Relaxed structures: SbTeCl

One point defect at a time was put into SbTeCl: Cl vacancy; Te-on-Cl antisite; Te interstitial. The perfect cell has 27 atoms. Its lattice was held, and the atoms relaxed.

SbTeCl (P3m1), relaxed in r2SCAN+D3(BJ):
{"group": "P3m1", "cell": {"a": 4.151, "c": 6.273}, "sites": [["Cl", "1b", "1/3", "2/3", 0.7367], ["Sb", "1a", 0, 0, 0.0028], ["Te", "1c", "2/3", "1/3", 0.2747]]}

SbTeCl (P3m1), relaxed in rVV10:
{"group": "P3m1", "cell": {"a": 4.229, "c": 6.148}, "sites": [["Cl", "1b", "1/3", "2/3", 0.7262], ["Sb", "1a", 0, 0, 0.0037], ["Te", "1c", "2/3", "1/3", 0.2842]]}

A neutral Cl vacancy in SbTeCl (P3m1), 27-atom cell, spin-polarized, relaxed in r2SCAN+D3(BJ):
{"group": "R3m", "cell": {"a": 12.452, "c": 18.818}, "sites": [["Cl", "3a", 0, 0, 0.0165], ["Cl", "3a", 0, 0, 0.6935], ["Cl", "18c", 0.0038, 0.3191, 0.3587], ["Sb", "9b", 0.2011, 0.1006, 0.4509], ["Sb", "9b", 0.2207, 0.4414, 0.4476], ["Sb", "9b", 0.2212, 0.4424, 0.7709], ["Te", "9b", 0.1043, 0.5522, 0.5353], ["Te", "9b", 0.1074, 0.5537, 0.2113], ["Te", "9b", 0.1084, 0.2168, 0.1934]]}

A neutral Cl vacancy in SbTeCl (P3m1), 27-atom cell, spin-polarized, relaxed in rVV10:
{"group": "R3m", "cell": {"a": 12.686, "c": 18.445}, "sites": [["Cl", "3a", 0, 0, 0.0136], ["Cl", "3a", 0, 0, 0.6897], ["Cl", "18c", 0.0031, 0.3229, 0.3547], ["Sb", "9b", 0.2041, 0.102, 0.4501], ["Sb", "9b", 0.2211, 0.4422, 0.4477], ["Sb", "9b", 0.2215, 0.4429, 0.7721], ["Te", "9b", 0.1055, 0.5528, 0.5385], ["Te", "9b", 0.1086, 0.5543, 0.213], ["Te", "9b", 0.1087, 0.2173, 0.1981]]}

A neutral Te-on-Cl antisite in SbTeCl (P3m1), 27-atom cell, spin-polarized, relaxed in r2SCAN+D3(BJ):
{"group": "R3m", "cell": {"a": 12.452, "c": 18.818}, "sites": [["Cl", "3a", 0, 0, 0.0243], ["Cl", "3a", 0, 0, 0.6908], ["Cl", "18c", 0.0079, 0.3386, 0.0236], ["Sb", "9b", 0.2155, 0.1078, 0.4444], ["Sb", "9b", 0.2207, 0.1104, 0.1136], ["Sb", "9b", 0.2216, 0.4432, 0.4459], ["Te", "3a", 0, 0, 0.3423], ["Te", "9b", 0.1099, 0.555, 0.2043], ["Te", "9b", 0.11, 0.22, 0.2034], ["Te", "9b", 0.1108, 0.2216, 0.8694]]}

A neutral Te-on-Cl antisite in SbTeCl (P3m1), 27-atom cell, spin-polarized, relaxed in rVV10:
{"group": "R3m", "cell": {"a": 12.686, "c": 18.445}, "sites": [["Cl", "3a", 0, 0, 0.0192], ["Cl", "3a", 0, 0, 0.688], ["Cl", "18c", 0.0054, 0.3376, 0.0202], ["Sb", "9b", 0.2156, 0.1078, 0.4463], ["Sb", "9b", 0.2217, 0.4433, 0.4466], ["Sb", "9b", 0.2218, 0.1109, 0.1119], ["Te", "3a", 0, 0, 0.3393], ["Te", "9b", 0.1097, 0.2194, 0.2057], ["Te", "9b", 0.1098, 0.5549, 0.2086], ["Te", "9b", 0.1106, 0.5553, 0.5391]]}

A neutral Te interstitial in SbTeCl (P3m1), 27-atom cell, relaxed in r2SCAN+D3(BJ):
28
Lattice="0 7.1889 6.2726 -6.2258 3.5945 -6.2726 -6.2258 -3.5945 6.2726" pbc="T T T"
Sb -6.19 3.75 -6.006
Cl -2.117 1.055 -1.683
Cl -10.548 1.297 -1.566
Sb -6.239 3.564 -0.357
Sb -10.493 3.486 0.267
Te -4.254 2.457 1.434
Te -6.14 5.941 1.384
Te -8.11 2.44 1.522
Te -11.477 1.834 2.748
Te -1.314 3.155 3.081
Cl -8.2 4.893 4.402
Cl -6.263 8.249 4.402
Cl -4.158 4.797 4.472
Cl -9.476 0.677 4.59
Cl -6.123 1.307 4.589
Cl -2.756 0.874 4.772
Cl -0.06 5.544 4.772
Sb -10.357 3.621 5.916
Sb -6.179 3.567 6.131
Sb -8.228 7.147 6.127
Sb -4.103 7.162 6.131
Sb -2.137 3.63 6.261
Sb -8.073 -0.131 6.459
Te -8.405 2.456 7.706
Te -10.319 5.804 7.795
Te -6.256 6.008 7.887
Te -4.187 2.476 7.996
Te -2.163 5.982 7.996

A neutral Te interstitial in SbTeCl (P3m1), 27-atom cell, relaxed in rVV10:
28
Lattice="0 7.324 6.1484 -6.3428 3.662 -6.1484 -6.3428 -3.662 6.1484" pbc="T T T"
Sb -6.313 3.794 -5.767
Cl -2.081 0.992 -1.657
Cl -10.749 1.325 -1.523
Sb -6.415 3.671 -0.439
Sb -10.669 3.57 0.379
Te -4.343 2.584 1.356
Te -6.271 6.062 1.358
Te -8.204 2.472 1.555
Te -11.723 1.887 2.927
Te -1.395 3.252 2.997
Cl -9.366 0.524 4.038
Cl -8.32 4.957 4.234
Cl -6.337 8.387 4.235
Cl -4.29 4.918 4.346
Cl -6.127 1.3 4.492
Cl -2.831 0.945 4.686
Cl -0.12 5.646 4.686
Sb -10.618 3.722 5.708
Sb -6.314 3.658 6.038
Sb -8.408 7.295 6.016
Sb -4.212 7.3 6.039
Sb -8.213 -0.142 6.192
Sb -2.23 3.729 6.206
Te -8.639 2.469 7.501
Te -10.473 5.87 7.704
Te -6.389 6.127 7.81
Te -4.307 2.542 7.972
Te -2.24 6.12 7.973
